Relaxed structures: amorphous SiO2/HfO2 with an oxide layer of 75% Sr and 25% P

Each slab has the added oxide between SiO2 below and HfO2 above. Learned potentials melted, quenched and relaxed it. DFT then relaxed only its middle, for up to 12 steps.

A slab (Hf24O107P2Si24Sr6), relaxed in r2SCAN:
163
Lattice="10.5 0 0 0 10.5 0 0 0 30" pbc="T T F"
O 5.676 0.878 5.441
O 5.989 3.707 5.573
O 4.788 8.552 5.657
O 7.83 5.786 5.849
O 5.156 6.067 6.204
Si 5.959 2.256 6.323
Si 6.423 5.077 6.349
O -0.001 6.681 6.296
O 2.629 6.923 6.336
Si 5.198 10.013 6.26
Si 4.192 7.309 6.563
O 2.158 2.069 6.718
O 1.403 4.589 6.713
Si 8.938 6.659 6.704
O 8.448 8.192 6.697
O 8.978 0.225 6.932
O 7.445 2.252 6.947
O 3.774 10.405 6.929
Si 1.363 6.176 7.036
O 10.113 2.678 7.239
O 6.44 9.789 7.282
O 4.737 2.256 7.424
Si 1.163 3.161 7.399
Si 3.377 1.341 7.513
Si 8.837 1.728 7.544
Si 8.029 9.513 7.489
O 6.666 4.734 7.944
O 8.926 6.031 8.214
O 4.245 7.67 8.161
O 1.363 6.406 8.664
O 6.693 7.176 8.785
Si 7.486 5.762 8.898
O 2.813 1.052 9.011
O 1.645 3.34 8.955
O 8.263 9.516 9.1
O 8.643 1.626 9.152
Si 5.213 7.354 9.401
Si 2.419 2.291 9.962
O 4.04 6.297 9.974
Si 8.447 0.313 10.084
Si 2.383 6.161 10.069
O 7.644 5.336 10.419
O 3.842 2.803 10.505
O 5.362 8.405 10.602
O 9.845 0.334 10.922
O 1.51 7.184 10.983
O 2.549 4.858 11.134
O 7.257 0.454 11.162
O 1.523 1.818 11.229
O 5.461 4.537 11.462
Si 3.942 3.998 11.601
Si 0.081 1.437 11.84
Si 6.789 5.33 11.796
O 9.792 2.848 12.035
O 10.122 5.638 12.142
Si 5.325 8.058 12.197
O 6.373 6.776 12.327
Si 0.639 6.926 12.31
O 10.445 8.353 12.679
Si 7.033 0.135 12.76
Si 9.426 4.278 12.806
O 7.782 4.51 12.823
O 3.932 8.034 12.857
O 6.03 9.359 12.905
O 3.847 3.497 13.106
O 0.349 0.549 13.237
O 8.469 10.066 13.299
O 1.62 6.522 13.534
Si 9.99 9.648 13.514
O 6.445 1.288 13.67
Sr 1.9 4.083 14.222
O 10.006 4.064 14.261
Sr 3.946 10.19 14.263
Sr 5.85 3.298 14.774
Si 2.523 7.059 14.819
O 8.584 7.323 14.947
O 3.919 6.161 14.954
O 10.099 9.343 15.155
O 2.503 8.557 15.295
O 3.564 1.767 15.621
P 8.966 8.414 15.89
O 1.719 6.149 16.05
Sr 9.622 5.404 16.198
Sr 9.532 1.254 16.42
O 7.962 9.416 16.444
O 1.518 0.745 16.622
O 1.736 3.265 16.59
P 2.509 1.89 16.696
O 8.391 3.396 16.784
O 4.79 4.117 16.847
Hf 3.555 5.649 16.89
O 9.62 7.804 17.171
Sr 1.48 8.833 17.652
O 3.786 7.162 18.125
O 3.088 2.07 18.155
O 9.88 10.176 18.422
O 6.618 2.301 18.545
O 10.18 2.303 18.547
O 6.632 7.566 18.526
O 3.434 9.915 18.523
O 10.219 4.875 18.554
O 6.553 10.091 18.638
O 3.029 4.695 18.686
O 6.698 4.823 18.665
Hf 8.261 8.934 18.697
Hf 5.044 3.532 18.826
Hf 8.346 3.467 18.771
Hf 1.302 3.488 18.928
Hf 4.993 8.727 18.998
O 1.424 7.16 19.725
O 8.668 7.319 19.919
Hf 3.104 0.68 20.069
Hf 10.176 0.817 20.071
Hf 6.608 0.956 20.122
Hf 3.167 6.19 20.129
Hf 6.749 6.194 20.078
O 1.498 2.036 20.244
O 4.743 2.001 20.182
Hf 10.248 6.121 20.159
O 8.403 1.99 20.272
O 4.877 7.317 20.447
O 4.913 4.78 20.496
O 8.362 9.962 20.529
O 1.38 10.056 20.541
O 1.383 4.724 20.602
O 8.439 4.818 20.555
O 4.905 9.996 20.624
O 3.153 0.658 22.218
O 6.652 0.662 22.218
O 10.145 0.663 22.219
O 3.154 5.908 22.217
O 6.651 5.911 22.217
O 10.145 5.912 22.218
O 3.157 3.382 22.409
O 6.658 3.385 22.415
O 10.157 3.386 22.415
O 3.158 8.633 22.41
O 6.658 8.635 22.415
O 10.156 8.637 22.415
Hf 1.407 4.499 22.701
Hf 4.907 4.5 22.701
Hf 8.406 4.502 22.704
Hf 1.408 9.749 22.702
Hf 4.908 9.749 22.703
Hf 8.406 9.752 22.706
Hf 3.157 1.913 23.801
Hf 6.657 1.914 23.804
Hf 10.156 1.916 23.804
Hf 3.158 7.162 23.8
Hf 6.657 7.162 23.803
Hf 10.156 7.165 23.803
O 1.404 0.62 24.171
O 4.908 0.619 24.174
O 8.402 0.623 24.178
O 1.41 3.061 24.228
O 4.905 3.061 24.228
O 8.408 3.064 24.23
O 1.404 5.87 24.169
O 4.907 5.869 24.173
O 8.402 5.872 24.176
O 1.41 8.31 24.227
O 4.907 8.31 24.229
O 8.409 8.313 24.23

A slab (Hf24O107P2Si24Sr6), relaxed in r2SCAN:
163
Lattice="10.5 0 0 0 10.5 0 0 0 29" pbc="T T F"
O 8.543 4.627 5.047
O 1.223 1.496 5.078
O 0.797 4.043 5.071
O 10.306 6.548 5.069
O 5.775 4.204 5.308
O 3.434 2.932 5.362
O 0.224 9.252 5.407
Si 10.056 5 5.551
Si 1.808 2.898 5.687
Si 1.114 0.074 5.859
Si 7.151 4.893 5.871
O 6.842 6.506 5.903
O 2.092 7.518 5.899
O 2.669 10.062 5.913
Si 0.482 7.724 5.951
O 4.549 8.046 6.209
Si 4.738 3.371 6.265
Si 3.081 8.616 6.547
Si 5.918 7.465 6.84
O 5.706 2.26 7.035
O 0.391 0.531 7.228
O 10.038 4.964 7.183
O 1.788 3.089 7.325
O 7.397 4.171 7.318
O 6.677 8.809 7.322
O 8.363 1.619 7.413
O 4.088 4.281 7.461
O 0.072 7.45 7.527
Si 7.131 2.637 7.802
Si 9.507 0.617 8.035
O 5.611 6.534 8.132
O 2.691 8.867 8.112
O 8.942 9.605 8.14
Si 2.647 4.184 8.197
O 1.87 5.605 8.186
Si 0.286 5.98 8.207
Si 7.537 9.067 8.668
O 7.008 2.685 9.406
O 9.847 1.111 9.523
O 7.587 7.678 9.483
O 6.736 10.169 9.534
O 10.086 5.785 9.644
Si 6.269 6.729 9.622
Si 2.656 9.17 9.678
O 2.702 3.792 9.797
O 4.134 9.891 10.12
O 1.56 10.195 10.069
O 6.762 5.415 10.376
O 2.587 7.722 10.421
O 5.175 7.436 10.565
O 9.957 3.308 10.7
Si 5.63 10.192 10.736
Sr 2.862 1.433 10.774
Si 9.687 1.736 10.969
Si 6.843 2.275 10.955
Si 10.098 4.887 10.993
O 5.503 1.353 11.052
Si 2.551 4.456 11.365
Si 3.787 7.194 11.351
O 8.168 1.466 11.498
O 1.075 5.097 11.626
O 3.654 5.605 11.554
Si 7.184 5.088 11.919
O 6.742 3.511 11.972
O 8.863 5.26 11.986
O 0.241 1.222 12.093
O 6.064 9.523 12.071
O 2.854 3.243 12.33
O 3.676 7.965 12.759
O 2.343 10.364 12.909
O 6.636 5.867 13.171
Si 0.935 0.581 13.436
Si 3.153 9.176 13.702
O 10.435 9.994 14.136
Sr 6.544 10.332 14.136
O 1.351 1.714 14.486
Sr 3.43 3.092 14.597
O 0.18 6.278 14.745
O 2.085 8.479 14.74
O 4.345 9.618 14.652
O 5.593 1.971 14.873
Sr 8.208 5.836 14.89
O 2.662 5.56 15.028
Hf 0.194 8.44 15.389
O 8.158 3.639 15.715
P 1.297 5.71 15.66
O 8.627 8.268 15.681
Sr 10.094 2.268 15.967
Sr 4 7.575 16
O 8.06 0.809 16.241
Hf 6.668 2.565 16.298
O 0.956 4.4 16.418
O 1.282 6.785 16.818
O 5.397 4.077 16.965
O 6.143 9.326 16.992
O 0.163 9.399 17.115
Hf 8.18 9.551 17.124
O 3.301 9.102 17.856
O 9.434 5.681 18.015
O 0.191 1.28 18.111
O 6.263 1.449 18.087
O 3.304 1.09 18.224
O 3.487 6.44 18.162
O 6.905 6.075 18.337
Hf 4.961 10.268 18.312
Hf 1.602 10.25 18.365
Hf 1.299 5.298 18.518
Hf 4.785 4.979 18.589
O 2.911 3.974 18.754
P 8.241 5.388 18.874
O 7.922 8.925 19.035
O 7.917 3.879 19.086
O 0.282 3.938 19.46
O 5.092 8.836 19.739
Hf 10.296 2.136 19.812
Hf 3.399 2.315 19.815
Hf 6.743 2.272 19.833
Hf 3.206 7.754 19.75
O 5.133 3.528 19.939
Hf 6.735 7.646 19.882
O 1.71 9.061 19.871
O 8.334 6.125 20.246
O 1.749 6.295 20.168
O 5.05 0.996 20.256
O 1.608 1.265 20.263
O 8.487 1.301 20.252
O 5.06 6.322 20.267
O 3.304 2.254 21.934
O 6.809 2.255 21.935
O 10.298 2.258 21.94
O 3.313 7.509 21.94
O 6.808 7.508 21.944
O 10.307 7.51 21.948
O 3.308 4.981 22.125
O 6.807 4.98 22.134
O 10.305 4.984 22.138
O 3.304 10.229 22.134
O 6.807 10.227 22.136
O 10.303 10.23 22.14
Hf 1.554 0.847 22.423
Hf 5.056 0.843 22.417
Hf 8.553 0.847 22.424
Hf 1.558 6.1 22.424
Hf 5.058 6.098 22.422
Hf 8.555 6.099 22.43
Hf 3.306 3.512 23.516
Hf 6.804 3.507 23.521
Hf 10.304 3.511 23.524
Hf 3.307 8.76 23.527
Hf 6.805 8.76 23.53
Hf 10.305 8.763 23.534
O 1.553 2.219 23.891
O 5.056 2.215 23.886
O 8.551 2.216 23.897
O 1.559 4.66 23.946
O 5.053 4.657 23.947
O 1.564 7.468 23.899
O 5.057 7.465 23.9
O 8.555 7.467 23.906
O 8.553 4.659 23.954
O 1.555 9.911 23.954
O 5.055 9.909 23.95
O 8.553 9.911 23.958

A slab (Hf24O107P2Si24Sr6), relaxed in r2SCAN:
163
Lattice="10.5 0 0 0 10.5 0 0 0 29" pbc="T T F"
O 4.267 8.167 5.048
O 5.078 5.465 5.101
O 4.216 2.88 5.176
O 3.462 0.288 5.29
O 9.48 2.924 5.488
O 6.843 3.628 5.54
O 1.594 2.156 5.57
Si 5.203 6.975 5.727
O 1.657 8.867 5.686
Si 3.172 1.799 5.847
Si 5.261 3.991 5.801
O 6.788 7.422 5.829
Si 3.259 9.254 5.798
O 10.28 0.239 5.923
O 8.656 5.58 6.01
Si 0.085 1.847 6.119
Si 8.335 3.964 6.114
O 9.494 8.159 6.059
Si 0.212 9.227 6.41
Si 8.275 7.118 6.491
O 4.516 6.729 7.166
O 4.916 3.97 7.413
O 3.715 9.208 7.368
O 3.427 1.845 7.458
O 0.013 2.103 7.72
O 8.313 3.641 7.695
O 0.502 9.185 8.028
O 8.092 7.309 8.111
Si 3.869 7.798 8.166
Si 4.4 2.756 8.386
Si 9.313 2.744 8.589
O 2.362 7.375 8.594
O 5.733 1.923 8.781
O 8.334 1.543 9.107
Si 1.013 8.158 9.18
O 10.335 7.064 9.423
O 4.965 8.009 9.353
Si 8.71 6.796 9.523
O 3.571 3.428 9.604
O 6.575 10.162 9.583
Si 6.861 1.266 9.726
O 10.175 3.228 9.866
Si 6.189 8.724 10.093
O 8.599 5.457 10.282
O 7.726 7.936 10.408
O 1.164 8.749 10.683
O 0.458 0.667 10.875
O 3.896 1.252 11.005
Si 3.238 2.653 11.015
Si 0.171 2.227 11.079
O 6.983 1.697 11.291
O 1.61 2.913 11.409
O 2.776 5.721 11.479
Sr 0.314 5.33 11.594
O 5.881 8.516 11.673
Si 1.176 10.004 11.803
O 9.473 2.501 12.139
Si 7.409 8.085 12.166
O 2.661 10.006 12.299
Si 7.858 2.481 12.438
O 3.889 3.414 12.354
O 7.353 4.018 12.439
Si 3.739 5.011 12.512
O 5.243 5.652 12.523
Sr 3.474 7.898 12.571
O 8.281 9.152 12.84
O 7.583 6.634 12.856
Si 6.691 5.282 13.194
O 0.332 9.961 13.223
Sr 4.157 0.985 13.509
O 1.223 7.058 13.622
O 7.574 1.789 13.883
O 4.94 9.222 13.914
O 3.185 5.436 14.022
O 0.799 4.663 14.106
P 1.686 5.858 14.441
Si 0.662 0.295 14.63
O 2.065 1.047 14.734
O 10.082 1.54 14.691
O 6.648 5.081 14.758
Sr 9.076 8.284 14.884
Si 8.551 1.744 15.243
P 5.125 8.747 15.332
O 4.182 7.59 15.634
O 6.594 8.425 15.644
O 8.618 3.244 15.878
O 1.839 6.117 15.933
O 0.211 9.835 15.864
Sr 1.255 3.062 15.985
O 8.145 0.433 16.137
O 4.866 10.003 16.255
O 4.976 3.091 16.428
Hf 6.631 4.231 16.579
Hf 3.463 6.419 17.319
O 5.245 5.633 17.397
O 8.399 8.43 17.422
Hf 6.822 9.685 17.456
O 10.375 1.642 17.763
O 7.351 2.619 17.787
O 2.745 4.446 17.777
O 7.995 5.202 17.788
O 2.778 8.363 17.825
Hf 9.798 10.094 17.77
O 2.699 1.33 17.93
O 0.033 4.928 17.942
O 0.188 8.219 18.005
Hf 4.113 2.869 18.204
Hf 3.891 9.996 18.215
Hf 9.222 3.353 18.258
O 5.305 0.954 18.458
Hf 9.373 6.667 18.454
O 5.475 8.75 18.533
O 7.999 0.121 18.889
Hf 1.397 1.481 19.533
Hf 6.786 1.856 19.534
O 5.501 3.411 19.496
Hf 1.538 4.813 19.486
O 3.06 6.47 19.508
Hf 1.548 8.284 19.488
O 0.433 10.169 19.49
O 0.35 3.166 19.715
Sr 6.053 5.998 19.676
O 0.498 6.561 19.84
O 2.866 3.056 19.977
O 8.347 3.062 20.031
O 8.318 6.74 20.017
O 2.967 10.038 19.979
O 1.813 1.374 21.626
O 7.063 1.371 21.626
O 1.813 4.872 21.628
O 7.06 4.873 21.628
O 1.813 8.373 21.625
O 7.063 8.369 21.625
O 4.34 1.373 21.827
O 9.593 1.37 21.826
O 4.34 4.876 21.826
O 9.591 4.867 21.827
O 4.341 8.373 21.824
O 9.591 8.37 21.823
Hf 3.23 3.124 22.11
Hf 8.48 3.119 22.112
Hf 3.229 6.625 22.111
Hf 8.48 6.62 22.11
Hf 3.23 10.122 22.111
Hf 8.481 10.121 22.11
Hf 0.569 1.369 23.213
Hf 5.816 1.371 23.213
Hf 0.566 4.868 23.213
Hf 5.815 4.873 23.214
Hf 0.566 8.369 23.212
Hf 5.818 8.371 23.212
O 1.864 3.12 23.584
O 4.67 3.125 23.639
O 7.111 3.121 23.582
O 9.923 3.118 23.638
O 1.864 6.623 23.584
O 4.673 6.625 23.637
O 7.114 6.624 23.585
O 9.924 6.619 23.635
O 1.864 10.121 23.584
O 4.672 10.121 23.637
O 7.113 10.124 23.582
O 9.923 10.119 23.637

A slab (Hf24O107P2Si24Sr6), relaxed in r2SCAN:
163
Lattice="10.5 0 0 0 10.5 0 0 0 29" pbc="T T F"
O 6.141 0.869 5.036
O 5.346 5.989 5.215
O 4.824 8.987 5.157
O 8.602 1.873 5.323
O 6.362 3.542 5.263
O 3.577 0.885 5.657
Si 7.016 2.098 5.663
Si 4.957 0.007 5.764
O 0.947 1.643 5.797
O 10.083 3.88 5.786
O 9.335 6.486 5.847
Si 5.143 7.518 5.824
O 1.465 5.712 5.891
Si 9.977 2.309 6.132
Si 5.979 4.816 6.193
Si 10.425 5.354 6.343
O 6.708 7.78 6.305
O 1.809 9.721 6.449
Si 2.174 0.802 6.477
Si 7.979 6.825 6.723
O 3.753 7.246 6.688
O 7.331 5.355 6.912
Si 2.366 6.455 7.042
O 6.782 2.084 7.276
O 5.356 10.391 7.362
O 5.014 4.557 7.473
O 1.222 7.476 7.587
O 9.706 1.882 7.679
Si 1.21 9.049 7.796
O 10.347 5.186 7.958
O 8.545 7.534 8.042
Si 6.513 0.741 8.133
O 2.41 1.189 8.073
O 10.334 9.829 8.072
O 2.702 5.34 8.169
O 7.905 10.429 8.152
Si 9.359 0.531 8.513
Si 4.13 4.897 8.79
O 2.214 9.324 9.061
Si 0.247 4.616 9.428
Si 2.453 0.367 9.482
O 6.236 1.169 9.641
O 0.617 3.071 9.566
Si 8.264 8.079 9.585
O 4.613 6.201 9.653
O 3.996 3.608 9.751
O 9.356 1.155 10.021
O 6.76 8.627 10.022
O 1.392 5.411 10.238
O 9.395 8.944 10.199
O 3.822 0.553 10.272
O 1.334 0.811 10.549
O 9.48 4.73 10.516
O 8.155 6.686 10.534
Si 0.171 1.938 10.666
Si 5.253 0.874 10.872
Si 4.352 6.446 11.244
Si 4.205 3.497 11.364
P 9.099 5.94 11.471
O 5.307 2.327 11.644
Si 6.401 8.71 11.641
Si 1.435 6.066 11.704
O 2.823 6.905 11.655
O 4.732 4.962 11.841
O 10.417 6.758 11.771
O 5.718 10.198 11.834
O 5.232 7.589 11.918
O 10.25 2.28 12.141
O 2.844 3.059 12.125
Sr 7.826 3.056 12.315
Sr 9.476 9.953 12.337
O 8.456 5.423 12.698
O 7.542 8.526 12.716
O 1.508 5.094 12.96
O 7.944 1.161 13.534
Si 2.362 3.808 13.517
O 3.773 4.412 14.172
O 10.178 8.566 14.295
O 5.779 2.795 14.518
O 1.637 3.073 14.67
P 4.977 3.962 15.1
Hf 6.874 0.874 15.178
Sr 10.497 1.53 15.169
Sr 4.075 7.757 15.214
Sr 8.001 7.976 15.158
O 5.783 5.249 15.296
O 1.801 7.278 15.404
O 5.748 9.807 15.402
Si 0.793 8.531 15.46
O 1.665 9.95 15.544
O 8.596 10.491 15.764
O 4.367 3.634 16.47
Sr 1.859 4.882 16.679
O 10.488 8.65 16.965
O 10.224 3.353 17.072
O 6.767 1.204 17.203
O 10.394 6.083 17.308
O 3.994 6.26 17.255
O 7.309 6.328 17.333
O 3.771 8.909 17.278
O 3.721 0.937 17.42
O 7.25 3.754 17.36
O 0.282 0.771 17.488
O 7.244 9.046 17.508
Hf 5.625 5.048 17.625
Hf 2.103 10.194 17.594
Hf 5.423 10.088 17.72
Hf 9.045 10.067 17.721
Hf 8.938 4.788 17.818
O 2.013 3.326 18.606
Hf 0.227 2.331 18.824
Hf 0.242 7.34 18.828
Hf 3.65 2.263 18.947
Hf 7.12 2.34 18.89
Hf 3.644 7.454 18.863
O 1.869 8.661 18.871
O 5.307 3.467 18.963
Hf 7.243 7.584 18.962
O 9.099 8.608 19.138
O 8.796 0.907 19.224
O 5.412 8.632 19.156
O 8.966 3.416 19.296
O 5.541 6.132 19.35
O 1.967 6.198 19.326
O 1.989 0.885 19.373
O 5.492 0.886 19.373
O 8.921 6.11 19.41
O 0.2 2.037 21.017
O 3.694 2.039 21.015
O 7.202 2.036 21.014
O 0.199 7.286 21.012
O 3.694 7.288 21.012
O 7.202 7.287 21.01
O 0.205 4.758 21.208
O 3.702 4.762 21.207
O 7.204 4.76 21.202
O 0.203 10.01 21.207
O 3.702 10.014 21.206
O 7.203 10.011 21.208
Hf 1.952 0.631 21.5
Hf 5.453 0.628 21.498
Hf 8.954 0.628 21.5
Hf 1.952 5.88 21.498
Hf 5.454 5.878 21.493
Hf 8.955 5.877 21.495
Hf 0.203 3.293 22.601
Hf 3.702 3.296 22.598
Hf 7.204 3.294 22.595
Hf 0.202 8.541 22.597
Hf 3.701 8.545 22.596
Hf 7.203 8.541 22.595
O 1.951 2.003 22.972
O 5.452 2.004 22.966
O 8.953 2.001 22.97
O 1.955 4.446 23.028
O 5.455 4.444 23.022
O 8.952 4.444 23.024
O 8.952 7.25 22.964
O 1.95 7.253 22.968
O 5.452 7.252 22.961
O 1.954 9.694 23.026
O 5.452 9.692 23.025
O 8.953 9.691 23.026

A slab (Hf24O107P2Si24Sr6), relaxed in r2SCAN:
163
Lattice="10.5 0 0 0 10.5 0 0 0 29" pbc="T T F"
O 1.266 4.502 5.034
O 0.423 7.21 5.143
O 9.204 5.132 5.211
O 2.024 1.841 5.36
O 6.231 4.824 5.399
O 1.295 9.807 5.427
O 7.524 7.031 5.468
O 6.347 9.361 5.549
Si 0.225 5.643 5.599
O 9.134 9.117 5.582
O 3.734 3.728 5.743
Si 7.704 5.474 5.806
Si 2.143 3.384 5.863
Si 0.193 8.676 5.867
Si 7.675 8.526 6.029
O 3.873 10.435 5.951
Si 2.305 0.413 6.093
Si 4.957 4.532 6.428
Si 5.14 9.681 6.624
O 4.251 5.845 7.066
O 0.579 5.734 7.193
O 1.551 3.405 7.405
O 7.866 5.01 7.354
O 4.654 8.32 7.364
O 0.396 8.59 7.459
O 5.615 3.677 7.644
O 2.048 0.667 7.677
O 7.579 8.41 7.655
O 5.914 10.472 7.826
O 7.849 2.363 8.094
Si 7.139 3.821 8.174
Si 4.088 7.032 8.153
Si 1.022 4.642 8.317
O 2.556 7.418 8.504
Si 7.001 9.549 8.649
Si 1.189 8.236 8.807
O 8.352 10.491 8.942
Si 2.065 0.571 9.282
O 10.222 4.706 9.331
O 2.212 4.886 9.377
Si 8.123 1.5 9.496
O 4.777 6.495 9.497
O 0.777 1.491 9.575
O 7.018 4.314 9.707
O 0.096 7.372 9.666
O 1.614 9.522 9.694
O 6.424 9.13 10.091
O 3.272 0.973 10.212
Si 10.154 5.995 10.369
O 6.826 1.228 10.496
O 9.181 2.254 10.487
Si 0.254 2.097 10.95
Si 2.011 4.72 10.996
O 8.674 6.003 11.021
Si 7.323 5.07 11.106
Si 4.521 6.309 11.117
Si 6.531 10.237 11.33
Sr 4.818 2.361 11.431
O 1.319 3.293 11.363
O 3.569 4.889 11.457
O 0.839 5.761 11.501
O 6.033 5.899 11.602
O 3.783 7.514 11.75
O 5.196 0.053 12.101
O 7.513 3.844 12.104
O 0.31 1.142 12.243
Sr 2.905 9.559 12.192
O 7.826 9.831 12.218
Hf 9.399 0.071 13.178
O 0.2 9.118 13.608
O 8.23 1.839 13.662
Si 7.594 3.327 13.654
O 5.918 3.244 13.936
O 8.498 4.314 14.517
O 4.38 1.257 14.581
Sr 9.997 6.434 14.558
O 2.666 9.965 14.766
O 3.521 6.013 14.943
Si 4.914 2.746 15.117
O 5.056 9.351 15.088
O 9.497 0.18 15.17
O 1.318 4.665 15.174
O 3.522 3.568 15.306
Sr 10.197 2.716 15.364
P 4.011 10.406 15.353
P 2.743 4.939 15.631
Hf 0.713 9.602 15.635
Sr 7.31 9.887 15.847
O 1.126 7.608 15.87
O 8.384 7.652 15.908
O 1.214 0.929 16.49
O 5.684 2.605 16.49
Sr 4.776 7.158 16.674
O 3.99 0.256 16.848
O 2.786 5.226 17.209
O 10.466 8.994 17.536
O 10.41 3.427 17.651
O 6.66 5.742 17.704
O 6.52 8.552 17.651
Hf 8.116 7.124 17.753
O 2.977 8.248 17.81
O 9.951 6.128 17.855
Hf 1.203 7.275 17.866
O 6.838 0.803 18.034
Hf 4.814 1.735 18.112
O 3.001 2.615 18.091
O 9.579 0.982 18.191
Hf 1.091 1.885 18.24
Si 8.147 1.516 18.754
O 8.008 3.083 19.065
O 5.076 3.223 19.349
Hf 3.026 4.327 19.347
Hf 10.139 4.599 19.25
Hf 6.49 4.684 19.388
O 8.377 8.499 19.359
Hf 6.452 9.471 19.405
Hf 10.075 9.664 19.39
Hf 3.13 9.266 19.507
O 1.433 5.759 19.558
O 1.334 0.449 19.715
O 4.667 0.382 19.658
O 1.183 8.395 19.676
O 1.248 3.305 19.802
O 4.678 5.613 19.843
O 4.849 8.385 19.815
O 8.303 5.63 19.86
O 8.17 0.479 20.019
O 3.025 4.561 21.519
O 6.529 4.553 21.522
O 10.025 4.556 21.52
O 3.02 9.807 21.519
O 6.527 9.804 21.524
O 10.017 9.807 21.523
O 3.026 1.831 21.721
O 6.526 1.828 21.728
O 10.024 1.832 21.723
O 3.023 7.084 21.705
O 6.522 7.078 21.713
O 10.021 7.081 21.709
Hf 1.272 0.717 22.009
Hf 4.773 0.717 22.015
Hf 8.274 0.715 22.016
Hf 1.272 5.966 21.997
Hf 4.771 5.964 22.003
Hf 8.273 5.962 22.003
Hf 3.026 3.303 23.105
Hf 6.527 3.299 23.11
Hf 10.027 3.303 23.107
Hf 3.022 8.548 23.098
Hf 6.524 8.545 23.103
Hf 10.022 8.546 23.101
O 8.277 2.149 23.544
O 1.277 2.151 23.536
O 4.775 2.151 23.541
O 1.274 4.592 23.47
O 4.773 4.591 23.475
O 8.277 4.59 23.477
O 1.273 7.396 23.525
O 4.77 7.396 23.529
O 8.272 7.394 23.529
O 1.268 9.837 23.474
O 4.768 9.835 23.477
O 8.271 9.834 23.483

A slab (Hf24O107P2Si24Sr6), relaxed in r2SCAN:
163
Lattice="10.5 0 0 0 10.5 0 0 0 29" pbc="T T F"
O 4.432 2.27 5.005
O 1.666 3.479 5.122
O 6.175 0.134 5.29
O 9.395 3.806 5.349
O 7.003 2.709 5.423
Si 5.783 1.675 5.732
Si 3.135 2.977 5.738
O 8.606 9.774 5.674
O 6.801 7.912 5.947
O 7.207 5.324 5.965
O 0.163 8.031 5.997
Si 0.353 3.848 6.073
Si 7.929 3.869 6.076
Si 7.053 9.508 6.117
O 0.58 0.2 6.231
O 3.737 4.37 6.303
O 2.503 6.864 6.45
Si 10.016 9.482 6.413
O 2.725 1.775 6.744
O 0.433 5.36 6.69
Si 6.63 6.561 6.852
Si 0.928 6.899 6.903
Si 3.577 5.791 7.049
O 5.041 6.431 7.141
Si 1.262 1.297 7.233
O 0.365 2.667 7.22
O 5.627 1.62 7.367
O 8.175 3.65 7.662
O 6.676 9.743 7.689
O 9.646 9.429 7.982
O 7.392 6.573 8.297
Si 6.426 0.661 8.424
O 2.892 5.455 8.48
O 0.65 7.372 8.458
O 1.536 0.612 8.662
O 7.923 1.244 8.687
O 2.511 3.035 9.237
Si 8.943 3.641 9.151
Si 10.14 8.426 9.169
O 10.344 2.812 9.531
O 5.386 0.469 9.64
Si 1.335 2.017 9.626
O 9.15 5.176 9.692
Si 2.839 4.534 9.83
Si 7.981 6.357 9.757
O 8.868 7.733 9.952
O 6.655 5.676 10.346
O 0.426 9.191 10.339
Si 8.211 1.402 10.389
O 8.011 3.017 10.392
O 4.338 4.45 10.516
O 1.826 4.832 11.015
O 1.593 1.512 11.117
O 9.535 0.944 11.209
Si 5.454 0.445 11.27
Si 5.381 5.427 11.272
O 7.138 0.634 11.369
O 4.678 6.874 11.514
O 2.691 8.718 11.492
Si 1.107 8.83 11.787
O 5.178 9.433 11.839
O 4.8 1.625 12.076
Si 4.095 8.245 12.128
Si 0.38 1.183 12.162
Sr 10.35 5.397 12.173
O 8.002 6.704 12.231
O 0.338 7.65 12.486
O 5.917 4.723 12.644
O 0.714 10.171 12.721
Sr 8.655 9.093 12.835
Sr 3.022 3.202 13.001
O 0.488 2.292 13.265
Sr 6.718 2.422 13.483
O 3.786 7.97 13.696
Hf 7.194 5.945 13.754
O 8.405 0.598 14.225
O 8.593 4.524 14.178
O 3.362 5.464 14.184
O 5.557 6.593 14.715
P 4.008 6.737 14.696
O 8.258 7.469 14.774
O 5.572 0.697 14.989
O 3.252 2.042 15.178
Sr 0.953 0.86 15.532
O 10.175 6.095 15.491
Si 9.503 4.55 15.558
O 0.117 3.431 15.793
P 9.362 7.408 15.824
O 10.279 8.612 15.845
Hf 7.469 0.689 15.896
Si 4.253 0.963 15.892
O 6.89 2.738 15.986
O 3.488 7.201 16.022
O 3.387 10.112 16.237
O 7.163 9.383 16.51
O 8.663 4.535 16.922
O 8.849 1.329 17.322
Sr 3.209 3.742 17.264
O 8.804 7.295 17.271
O 4.754 1.609 17.367
O 1.498 1.999 17.661
Hf 3.223 8.633 17.659
Hf 7.072 3.541 17.794
O 1.639 7.313 17.776
Hf 10.277 3.128 17.92
O 5.129 7.942 17.992
O 5.804 4.964 18.057
O 1.244 9.866 18.055
Hf 10.422 8.421 18.204
Hf 7.103 8.596 18.31
O 0.849 4.623 18.456
O 8.952 9.582 18.9
O 8.644 3.216 19.038
O 3.518 10.13 19.086
O 3.426 5.077 19.195
O 6.594 10.292 19.195
Hf 1.776 0.882 19.306
Hf 4.947 0.995 19.334
Hf 8.406 1.041 19.349
Hf 5.017 6.348 19.346
Hf 1.728 6.109 19.423
O 6.588 2.261 19.582
O 10.408 1.697 19.716
O 3.31 2.148 19.822
O 6.794 7.3 19.844
O 3.301 7.523 19.809
O 0.053 7.418 19.853
O 1.57 0.945 21.484
O 5.072 0.949 21.484
O 8.578 0.945 21.485
O 1.569 6.195 21.485
O 5.068 6.198 21.483
O 8.578 6.197 21.485
O 1.57 3.473 21.68
O 5.067 3.476 21.677
O 8.567 3.474 21.682
O 1.566 8.723 21.684
O 5.066 8.725 21.68
O 8.564 8.722 21.683
Hf 3.318 2.362 21.968
Hf 6.816 2.364 21.969
Hf 10.319 2.36 21.968
Hf 3.315 7.613 21.969
Hf 6.815 7.612 21.971
Hf 10.316 7.61 21.971
Hf 1.569 4.947 23.069
Hf 5.067 4.948 23.068
Hf 8.57 4.947 23.069
Hf 1.567 10.198 23.07
Hf 5.067 10.198 23.069
Hf 8.568 10.197 23.069
O 3.317 0.993 23.44
O 6.819 0.992 23.439
O 10.319 0.991 23.442
O 3.317 6.243 23.442
O 6.818 6.241 23.439
O 10.32 6.242 23.444
O 3.319 3.801 23.494
O 6.815 3.802 23.493
O 10.319 3.801 23.492
O 3.318 9.053 23.495
O 6.813 9.051 23.497
O 10.315 9.05 23.494
